Relaxed structures: amorphous C75Si10N8H7 at 3.173 g/cm³

A learned potential made each cell by melting and quenching, and DFT then relaxed it at 0 K.

A cell of the glass, at a fixed density (C80H7N9Si11), relaxed in r2SCAN+rVV10:
107
Lattice="9.0214 0 0 0 9.0214 0 0 0 9.0214" pbc="T T T"
C 0.437 0.95 0.095
C 8.41 4.177 0.069
N 1.76 5.862 0.19
N 4.182 1.206 0.276
C 2.04 2.777 0.375
H 1.137 3.408 0.35
C 6.922 2.17 0.465
N 6.343 6.079 0.472
C 7.266 8.683 0.558
C 8.734 8.848 0.64
Si 2.932 9.013 0.587
N 4.066 7.534 0.734
C 7.978 3.071 0.767
Si 5.958 4.321 0.79
C 1.523 1.428 0.927
Si 0.423 5.272 1.094
Si 3.127 6.185 1.179
C 6.785 0.911 1.282
H 5.727 0.656 1.434
C 2.999 3.386 1.388
C 4.011 4.578 1.478
Si 4.391 2.196 1.7
Si 7.007 7.278 1.735
C 0.246 8.126 1.667
C 8.708 6.74 1.955
C 8.38 3.15 2.188
C 1.058 1.296 2.439
C 2.523 8.387 2.38
C 0.647 4.031 2.504
C 2.098 3.45 2.617
C 7.029 3.865 2.587
C 7.329 0.911 2.692
C 1.148 8.836 2.674
C 2.614 6.957 2.784
C 8.638 1.793 2.87
C 5.831 2.906 2.861
C 3.6 0.005 3.045
C 4.069 4.624 3.05
C 3.525 1.413 3.192
C 2.099 2.048 3.245
C 7.125 8.473 3.298
C 8.888 6.567 3.428
C 4.031 6.917 3.476
C 6.434 1.741 3.559
C 4.739 5.788 3.577
C 4.535 8.197 3.624
C 2.74 4.358 3.669
C 7.096 4.763 3.673
C 1.405 6.719 3.721
C 5.017 3.7 3.813
C 0.531 4.441 3.979
C 8.342 7.844 4.038
C 0.786 8.368 4.084
C 8.364 5.313 4.186
C 8.528 2.276 4.304
C 5.763 4.978 4.334
C 1.768 5.38 4.314
C 5.857 8.531 4.281
C 4.164 1.504 4.541
C 5.592 0.99 4.582
C 7.236 2.289 4.649
C 1.851 2.434 4.68
C 0.567 3.15 4.818
C 4.311 2.924 4.893
C 2.927 3.488 4.941
H 3.037 8.838 5.05
C 0.813 0.261 5.285
C 7.92 7.861 5.467
C 3.259 0.765 5.559
C 6.371 7.807 5.602
C 1.806 1.343 5.709
C 6.292 1.875 5.729
C 8.407 5.461 5.677
C 2.28 5.552 5.714
C 5.813 5.173 5.801
C 8.651 0.088 5.936
C 5.141 2.839 6.111
C 2.781 4.376 6.119
C 8.498 6.704 6.192
C 0.393 3.305 6.277
H 6.084 8.572 6.301
C 5.919 6.53 6.41
N 2.133 6.739 6.398
C 5.685 4.085 6.6
C 8.554 4.293 6.595
N 4.049 0.422 6.719
C 8.215 0.933 6.985
C 7.05 1.61 6.97
C 1.208 2.191 7.027
Si 3.36 7.867 6.954
N 4.654 6.759 7.164
C 2.981 3.904 7.457
H 7.141 8.345 7.548
N 8.75 6.936 7.595
Si 4.575 1.76 7.687
C 0.276 1.349 7.841
C 7.75 4.456 7.822
C 2.276 2.839 7.923
C 6.339 3.827 7.894
Si 7.257 6.183 7.869
Si 1.37 6.938 7.949
H 5.868 0.247 8.114
C 6.418 2.302 8.103
H 3.57 4.501 8.141
N 2.255 8.347 8.174
C 6.479 8.429 8.376
Si 5.224 7.174 8.694

A cell of the glass, at a fixed density (C79H8N8Si10), relaxed in r2SCAN+rVV10:
105
Lattice="8.9061 0 0 0 8.9061 0 0 0 8.9061" pbc="T T T"
C 4.774 4.825 0.006
H 0.879 6.378 0.139
C 1.98 8.25 0.11
C 1.632 3.306 0.211
C 2.123 4.777 0.273
C 3.372 8.188 0.419
C 3.685 1.951 0.452
N 0.236 3.265 0.566
C 8.527 8.042 0.653
N 6.454 1.843 0.926
H 4.157 1.165 1.012
C 4.761 5.834 0.988
C 0.995 8.054 1.031
C 2.499 2.484 1.067
C 6.16 7.83 1.286
H 1.915 1.633 1.415
Si 7.948 2.53 1.524
C 3.615 6.332 1.521
C 2.465 5.476 1.649
C 7.596 8 1.62
C 5.888 6.334 1.727
Si 7.348 5.247 1.785
C 3.751 7.861 1.817
H 5.028 4.147 2.056
C 5.165 8.456 2.245
Si 5.709 1.374 2.397
C 1.366 7.584 2.421
C 1.393 6.059 2.456
N 8.585 1.38 2.605
Si 2.816 3.584 2.624
N 7.283 3.717 2.627
C 2.705 8.153 2.806
C 4.609 4.014 3.048
C 7.957 7.756 3.067
C 7.552 6.315 3.339
C 5.95 6.403 3.309
C 7.303 1.085 3.385
N 1.285 3.961 3.361
C 0.743 5.207 3.37
C 2.874 0.595 3.465
N 2.374 1.9 3.528
C 0.439 7.992 3.465
Si 0.763 2.343 3.587
C 5.211 2.749 3.563
C 5.67 7.947 3.613
C 7.063 8.579 3.91
C 6.564 3.232 3.974
C 5.182 5.188 4.003
C 8.46 5.522 4.161
C 3.87 0.527 4.333
Si 3.307 7.159 4.275
C 7.296 2.033 4.555
N 3.928 5.619 4.715
C 0.809 8.209 4.739
C 4.661 8.283 4.664
C 6.268 4.397 4.938
C 8.687 2.361 5.03
Si 4.307 2.073 5.059
C 3.159 4.71 5.437
C 7.812 4.854 5.355
C 1.987 7.482 5.385
C 7.307 8.7 5.413
C 6.831 1.213 5.773
C 1.279 6.233 5.813
H 6.317 6.883 5.791
C 8.789 8.734 5.757
H 2.783 1.303 5.936
C 8.538 3.581 5.882
C 1.853 4.959 5.903
C 3.924 3.612 6.04
C 0.128 1.301 6.06
C 5.076 8.52 6.096
C 5.432 4.08 6.219
C 5.412 1.169 6.26
C 6.405 7.865 6.282
C 1.012 3.956 6.602
C 7.928 5.83 6.607
C 0.16 6.577 6.611
C 2.639 7.963 6.658
Si 1.708 1.343 6.918
C 7.832 1.609 6.881
C 4.011 8.008 7.01
C 7.67 3.079 7.088
C 0.228 7.988 7.116
Si 5.218 5.725 7.213
C 6.161 3.273 7.338
C 3.356 3.366 7.452
C 5.452 1.85 7.621
C 1.852 3.026 7.555
H 3.198 5.518 7.612
C 1.624 8.443 7.593
C 6.946 6.142 7.726
C 6.806 7.656 7.765
C 7.737 0.869 8.129
Si 8.692 4.328 8.143
C 8.101 8.322 8.132
C 4.132 2.278 8.154
C 3.411 4.656 8.278
C 4.362 8.176 8.392
C 6.313 1.034 8.648
C 5.993 4.2 8.555
N 1.068 5.504 8.591
H 8.46 1.352 8.787
C 7.195 5.071 8.825
C 5.82 8.333 8.761

A cell of the glass, at a fixed density (C80H7N9Si11), relaxed in r2SCAN+rVV10:
107
Lattice="9.0214 0 0 0 9.0214 0 0 0 9.0214" pbc="T T T"
Si 1.069 6.222 0.003
N 8.554 6.923 0.024
Si 5.801 3.341 0.148
C 0.404 0.389 0.246
C 4.304 0.783 0.173
C 2.887 2.509 0.152
C 7.497 4.531 0.182
C 6.312 6.884 0.514
C 2.806 0.979 0.59
C 8.588 8.185 0.704
C 6.617 1.707 0.878
C 4.783 4.77 0.927
C 5.666 0.476 1.008
C 0.552 2.623 1.322
C 3.343 7.447 1.345
C 5.362 6.114 1.414
Si 2.15 3.47 1.545
N 1.767 5.196 1.481
C 0.645 1.117 1.565
C 7.895 4.451 1.596
H 4.108 4.411 1.704
C 2.137 0.584 1.911
C 6.709 6.587 1.947
C 8.062 8.492 1.91
C 4.233 6.767 2.084
C 2.24 8.091 2.062
C 7.447 1.897 2.207
C 8.411 3.147 2.19
C 7.741 5.61 2.324
H 4.849 8.255 2.448
C 5.708 8.886 2.38
C 8.516 0.744 2.469
H 6.047 4.018 2.502
C 6.91 7.901 2.626
C 1.888 5.793 2.702
C 1.661 7.204 2.919
C 2.317 1.373 3.124
N 2.649 2.682 3.07
H 4.461 1.202 3.325
H 4.642 3.316 3.287
C 5.717 3.373 3.301
C 6.412 2.001 3.372
C 5.484 0.832 3.456
C 8.519 5.786 3.477
C 8.856 3.369 3.617
Si 4.117 6.444 3.898
C 0.01 4.63 4.05
C 2.622 5.292 3.962
C 7.336 7.785 4.086
Si 0.022 0.761 4.33
N 1.761 0.929 4.251
C 1.142 7.318 4.296
C 8.625 6.99 4.37
H 7.444 8.841 4.388
C 6.39 3.727 4.546
Si 2.63 3.497 4.628
C 8.5 2.421 4.74
N 3.762 7.993 4.677
C 6.993 2.395 4.772
C 5.635 5.995 4.846
C 1.734 5.968 5.023
Si 5.204 8.823 4.965
C 6.571 4.869 5.185
C 6.311 7.334 5.169
C 0.674 4.882 5.314
Si 2.279 8.586 5.286
N 4.055 3.293 5.589
C 1.258 3.616 5.887
C 8.597 6.848 5.941
C 6.424 1.895 6.081
C 0.018 2.732 6.117
Si 4.542 4.906 6.128
N 5.382 1.004 6.153
C 8.779 0.121 6.302
C 7.483 4.865 6.435
C 8.864 5.461 6.377
C 2.311 6.301 6.371
C 7.194 7.213 6.428
N 2.75 0.898 6.474
C 0.505 7.882 6.505
Si 4.069 1.945 6.694
C 0.274 1.365 6.958
C 7.921 3.478 7.005
C 1.771 7.441 6.991
C 7.488 8.553 6.978
C 2.929 5.14 7.117
C 1.782 4.055 7.248
C 6.886 2.449 7.266
C 6.809 5.958 7.319
H 4.507 8.472 7.344
C 1.725 1.268 7.41
N 5.427 5.562 7.43
C 0.589 4.94 7.741
C 6.927 0.021 8.076
C 1.797 2.719 8.135
C 8.591 3.932 8.288
C 8.747 1.467 8.384
C 2.152 7.782 8.371
C 4.551 8.474 8.425
C 7.258 1.43 8.463
C 4.28 2.25 8.53
Si 4.074 5.71 8.482
C 1.786 0.264 8.633
C 0.361 2.752 8.844
C 7.311 6.076 8.762
C 3.533 7.467 8.897
C 5.97 8.343 8.993

A cell of the glass, at a fixed density (C79H8N8Si10), relaxed in r2SCAN+rVV10:
105
Lattice="8.9061 0 0 0 8.9061 0 0 0 8.9061" pbc="T T T"
C 1.604 2.943 0.041
C 5.699 0.164 0.106
C 1.11 0.217 0.252
C 5.487 5.21 0.329
C 4.753 7.82 0.29
C 1.385 5.385 0.416
C 0.551 7.681 0.432
C 7.933 7.38 0.452
C 2.608 0.09 0.603
C 7.86 1.212 0.647
C 7.779 5.851 0.55
H 7.496 2.244 0.721
C 5.046 3.854 0.669
C 3.574 1.195 0.903
C 0.099 5.125 1.135
C 0.346 1.152 1.218
C 0.792 2.642 1.176
C 6.698 0.429 1.27
C 6.474 5.605 1.323
C 8.745 3.755 1.579
C 4.7 7.369 1.657
C 7.158 7.941 1.688
C 1.242 5.917 1.794
C 1.07 7.341 1.781
C 2.364 8.172 1.899
C 3.76 1.642 2.147
C 6.063 6.931 2.063
C 5.079 3.676 2.186
C 7.557 3.57 2.264
C 3.517 7.327 2.281
C 6.462 4.502 2.371
C 6.339 1.331 2.471
C 0.402 0.637 2.609
C 5.067 2.175 2.606
N 2.526 4.225 2.723
Si 8.56 7.853 2.855
C 1.889 0.279 2.969
C 1.983 5.521 2.978
C 2.714 1.49 3.093
C 7.378 2.332 3.073
Si 1.262 3.019 3.149
C 3.888 4.17 3.195
H 6.285 0.585 3.279
H 4.709 8.759 3.306
C 8.761 1.744 3.414
C 3.14 6.482 3.416
Si 5.984 6.065 3.717
C 4.216 5.506 3.839
N 8.16 6.542 3.962
C 5.109 2.338 4.127
C 6.425 2.956 4.246
C 2.81 2.137 4.342
C 1.932 8.532 4.291
C 5.03 8.776 4.33
C 3.882 3.157 4.38
Si 0.679 5.601 4.366
N 0.594 3.935 4.454
C 2.562 7.367 4.47
Si 8.493 0.734 4.859
C 5.063 1.124 5.044
C 6.737 3.996 5.036
C 5.54 7.668 4.96
C 1.354 0.466 5.381
C 4.455 5.219 5.357
Si 7.563 7.464 5.367
C 2.154 1.703 5.487
C 6.008 5.127 5.486
Si 8.382 3.503 5.57
C 3.859 3.922 5.608
H 5.961 1.089 5.659
H 4.238 1.181 5.763
C 2.534 6.823 5.804
N 7.979 1.886 5.908
C 1.322 5.902 6.051
C 3.873 6.273 6.217
H 1.668 4.912 6.294
C 6.704 5.995 6.446
C 4.802 7.47 6.369
C 2.323 2.41 6.697
C 3.191 3.57 6.733
C 8.8 7.744 6.716
C 1.117 8.709 6.716
H 5.358 2.56 6.783
C 2.426 7.857 6.844
N 3.754 8.522 7.041
C 0.457 6.416 7.184
N 8.463 3.792 7.305
C 5.878 6.927 7.263
Si 7.517 2.39 7.401
N 5.907 2.914 7.567
Si 7.943 5.355 7.632
C 3.629 5.9 7.671
H 4.268 1.249 7.843
C 1.612 2.079 7.833
C 3.059 4.519 7.808
C 0.819 0.811 7.857
Si 7.152 8.249 7.885
N 8.137 0.967 8.137
C 2.622 7.012 8.07
C 4.999 6.268 8.38
C 1.263 6.613 8.47
C 3.459 8.126 8.569
C 4.686 1.378 8.85
C 5.2 2.762 8.76
C 2.125 4.265 8.771

A cell of the glass, at a fixed density (C80H7N9Si11), relaxed in r2SCAN+rVV10:
107
Lattice="9.0214 0 0 0 9.0214 0 0 0 9.0214" pbc="T T T"
C 4.853 4.591 0.073
C 8.651 0.144 0.199
C 1.822 4.373 0.197
Si 6.85 8.8 0.196
C 2.475 0.604 0.422
N 6.418 7.102 0.42
C 6.664 3.036 0.491
C 8.46 1.501 0.647
Si 0.339 6.831 0.561
C 2.213 1.905 0.805
C 3.119 7.087 0.823
Si 4.608 1.066 0.955
C 3.188 8.612 1.245
H 4.532 2.472 1.319
C 0.146 8.411 1.253
C 4.896 4.844 1.431
C 2.125 4.698 1.456
N 6.039 0.387 1.6
H 8.81 4.788 1.614
N 8.661 5.785 1.589
C 6.985 3.62 1.659
C 8.649 1.96 1.946
C 2.762 6.055 1.929
Si 7.09 6.35 1.878
C 6.203 4.728 2.112
C 2.387 2.272 2.152
C 8.079 3.159 2.361
C 2.384 3.625 2.398
C 0.614 8.877 2.443
C 3.977 5.34 2.464
C 3.043 8.758 2.717
C 0.328 1.169 2.842
C 3.118 1.244 2.942
C 1.934 6.685 3.015
N 6.915 7.416 3.238
C 1.644 8.164 3.181
Si 5.781 8.763 3.163
C 3.324 4.184 3.341
C 4.183 1.782 3.541
C 4.16 8.008 3.536
C 8.416 3.803 3.598
C 6.17 4.786 3.602
Si 4.929 6.255 3.805
C 4.15 3.148 3.988
C 0.541 1.713 4.139
N 6.392 2.269 4.09
C 7.601 4.837 4.067
C 1.735 5.911 4.11
C 5.389 1.239 4.177
C 5.591 3.563 4.26
C 0.347 3.154 4.391
C 2.74 4.921 4.506
C 1.483 8.437 4.663
Si 7.778 1.651 4.943
Si 7.475 7.333 4.933
N 3.816 5.744 5.004
C 1.302 0.879 5.095
C 0.789 6.227 5.06
Si 3.241 7.856 5.207
C 0.404 7.538 5.253
N 7.248 0.042 5.408
C 3.356 2.83 5.474
C 7.705 5.28 5.456
C 5.024 1.144 5.637
C 0.816 3.808 5.647
C 2.355 3.975 5.59
N 5.839 7.014 5.591
C 5.677 3.72 5.685
C 2.618 1.486 5.783
C 0.18 5.201 5.873
H 4.254 5.408 5.856
C 3.73 0.521 5.977
C 6.703 4.405 6.226
C 6.124 0.234 6.29
C 4.757 2.695 6.25
C 5.47 7.914 6.426
C 0.531 0.856 6.486
H 2.594 4.455 6.531
C 8.483 1.947 6.625
C 3.089 7.171 6.945
C 0.311 3.148 6.954
Si 0.293 8.162 7.05
C 1.798 1.329 7.16
C 0.256 5.424 7.412
C 4.407 7.882 7.434
C 3.922 0.278 7.478
C 7.033 3.832 7.49
C 3.053 5.75 7.508
C 7.328 2.004 7.568
C 6.329 0.819 7.663
C 1.421 2.58 7.714
C 1.996 7.875 7.735
C 4.744 2.656 7.764
C 8.531 4.15 7.828
N 8.609 6.672 7.884
C 2.505 0.289 8.021
H 7.594 6.542 7.955
H 3.775 3.004 8.102
C 4.21 5.35 8.063
C 4.914 1.217 8.154
C 1.746 5.455 8.171
C 5.816 3.623 8.485
C 1.829 2.973 8.912
H 8.733 3.947 8.869
Si 4.793 6.822 8.913
C 1.956 6.9 8.89
C 7.572 2.2 8.954

A cell of the glass, at a fixed density (C81H8N8Si11), relaxed in r2SCAN+rVV10:
108
Lattice="9.0192 0 0 0 9.0192 0 0 0 9.0192" pbc="T T T"
C 6.213 6.296 0.008
C 1.588 7.777 0.012
C 4.042 1.103 0.134
C 7.2 7.454 0.218
Si 2.81 2.386 0.336
C 7.166 3.916 0.325
Si 5.632 1.987 0.714
C 6.644 8.755 0.774
C 5.59 3.757 0.934
C 2.997 6.066 0.953
C 1.695 6.765 1.027
C 0.429 4.345 1.1
C 4.068 0.063 1.2
C 8.759 1.03 1.315
C 5.269 8.436 1.315
C 8.133 4.148 1.42
C 5.914 6.114 1.453
C 7.482 0.395 1.928
H 9.016 1.926 1.86
C 5.138 4.9 1.875
C 3.585 5.227 1.896
C 2.724 2.719 2.043
N 2.997 8.812 2.031
C 5.373 7.259 2.114
Si 1.161 8.92 2.053
N 6.648 1.582 2.236
C 0.747 7.022 2.167
Si 7.805 6.885 2.29
Si 1.481 3.936 2.481
C 7.813 3.774 2.843
H 1.726 1.631 3.012
C 7.432 2.356 3.042
N 7.645 8.512 2.999
C 2.776 5.006 3.18
C 3.576 2.649 3.284
C 5.427 4.753 3.327
H 5.573 1.169 3.369
C 4.897 7.211 3.373
N 1.266 0.842 3.518
Si 3.267 7.859 3.466
C 0.95 6.501 3.634
C 0.057 3.94 3.694
C 6.87 4.583 3.688
C 4.656 3.611 3.892
C 7.61 5.877 3.89
C 2.401 6.267 3.903
N 8.075 1.827 4.043
N 4.919 0.875 4.127
C 3.752 1.433 4.149
C 3.185 3.835 4.127
C 5.191 6.061 4.218
H 0.62 7.377 4.195
C 0.036 5.411 4.253
Si 7.75 0.089 4.687
C 8.826 2.899 4.778
C 1.431 1.041 4.924
C 6.612 6.449 4.877
C 5.448 3.23 5.019
C 6.651 4.054 5.115
N 6.647 7.831 5.237
C 3.265 8.442 5.196
C 2.886 0.844 5.302
Si 5.128 8.614 5.341
C 1.143 2.5 5.396
H 4.272 4.714 5.445
C 2.782 6.13 5.41
C 2.411 3.554 5.455
C 4.271 5.795 5.473
C 0.441 0.046 5.636
C 7.823 3.453 5.819
C 0.484 5.34 5.77
C 1.958 4.968 6.008
C 2.491 7.514 6.049
C 6.471 5.53 6.082
C 1.055 7.806 6.116
C 4.876 2.882 6.208
C 7.35 1.099 6.447
C 0.278 6.681 6.386
H 0.948 2.413 6.463
C 3.42 2.849 6.571
C 8.575 4.457 6.595
C 8.721 0.687 6.719
C 3.051 1.38 6.749
C 5.164 5.909 6.667
C 7.198 2.577 6.93
C 5.202 0.226 7.029
H 2.05 1.314 7.174
C 5.777 2.841 7.246
C 7.511 5.425 7.153
C 8.313 6.621 7.309
C 6.424 0.524 7.469
C 3.938 0.504 7.729
C 0.006 3.831 7.864
Si 2.321 4.996 7.862
Si 2.984 7.896 7.874
C 0.079 0.618 8
N 3.381 3.568 7.952
C 4.955 6.18 8.065
Si 5.148 4.146 8.225
C 7.953 2.861 8.32
C 6.852 5.052 8.436
C 8.285 7.473 8.386
C 0.45 8.322 8.452
C 3.551 6.295 8.566
C 0.811 4.482 8.734
C 6.789 0.862 8.827
C 8.256 1.413 8.922
H 1.492 2.02 8.852
